Relaxed surfaces of ZrTaC (C2/m)

Miller indices refer to the conventional cell with roughly a = 11.4 Å, b = 3.3 Å, c = 5.5 Å, beta = 114.6°. A slab's termination, or an adsorbate's site, needn't be the most stable one. Unless it was free, the lattice is the bulk crystal's, which may come from another functional.

A (100) slab (4 C, 4 Ta and 4 Zr atoms), relaxed in RPBE:
12
Lattice="3.2222 0 0 0 5.6384 0 0 0 22.8378" pbc="T T F"
Zr 0 0.827 7.503
Ta 1.611 3.646 7.664
C 0 2.773 8.804
C 1.611 5.464 8.83
Ta 0 4.609 10.028
Zr 1.611 1.733 10.144
Zr 1.611 3.659 12.694
Ta 0 0.784 12.809
C 0 2.62 14.033
C 1.611 5.567 14.008
Ta 1.611 1.747 15.174
Zr 0 4.566 15.335

A (100) slab with CO added as an adsorbate (9 C, 1 O, 8 Ta and 8 Zr atoms), relaxed in RPBE with the first 12 atoms held:
26
Lattice="-6.4444 0 0 -3.2222 -5.6384 0 0 0 22.8378" pbc="T T F"
Zr -6.444 -4.812 6.253
Zr -3.222 -4.812 6.253
Ta -4.833 -1.993 6.414
Ta -1.611 -1.993 6.414
C -6.444 -2.865 7.554
C -3.222 -2.865 7.554
C -4.833 -0.174 7.58
C -1.611 -0.174 7.58
Ta -6.444 -1.03 8.778
Ta -3.222 -1.03 8.778
Zr -8.055 -3.905 8.894
Zr -4.833 -3.905 8.894
Zr -4.819 -1.984 11.443
Zr -1.578 -1.965 11.434
Ta -3.187 -4.842 11.495
Ta -6.411 -4.807 11.579
C -3.188 -3.002 12.745
C -4.811 -0.057 12.749
C -1.576 -0.058 12.745
C -6.428 -2.994 12.778
Ta -8.067 -3.879 13.971
Ta -4.698 -3.918 14.001
Zr -6.442 -1.059 14.099
Zr -3.217 -1.051 14.082
C -3.306 -4.626 15.313
O -8.622 -5.219 15.728

A (100) slab with CO added as an adsorbate (9 C, 1 O, 8 Ta and 8 Zr atoms), relaxed in RPBE with the first 12 atoms held:
26
Lattice="-6.4444 0 0 -3.2222 -5.6384 0 0 0 22.8378" pbc="T T F"
Zr -6.444 -4.812 6.253
Zr -3.222 -4.812 6.253
Ta -4.833 -1.993 6.414
Ta -1.611 -1.993 6.414
C -6.444 -2.865 7.554
C -3.222 -2.865 7.554
C -4.833 -0.174 7.58
C -1.611 -0.174 7.58
Ta -6.444 -1.03 8.778
Ta -3.222 -1.03 8.778
Zr -8.055 -3.905 8.894
Zr -4.833 -3.905 8.894
Zr -4.854 -1.967 11.446
Zr -1.608 -1.963 11.44
Ta -3.237 -4.844 11.542
Ta -6.437 -4.823 11.621
C -3.211 -2.995 12.677
C -4.857 -0.074 12.749
C -6.457 -2.969 12.819
C -1.596 -0.075 12.773
Ta -8.086 -3.884 13.95
Ta -4.745 -3.842 14.01
Zr -6.452 -1.053 14.064
Zr -3.239 -1.059 14.106
C -3.366 -3.189 15.357
O -2.214 -2.546 15.65
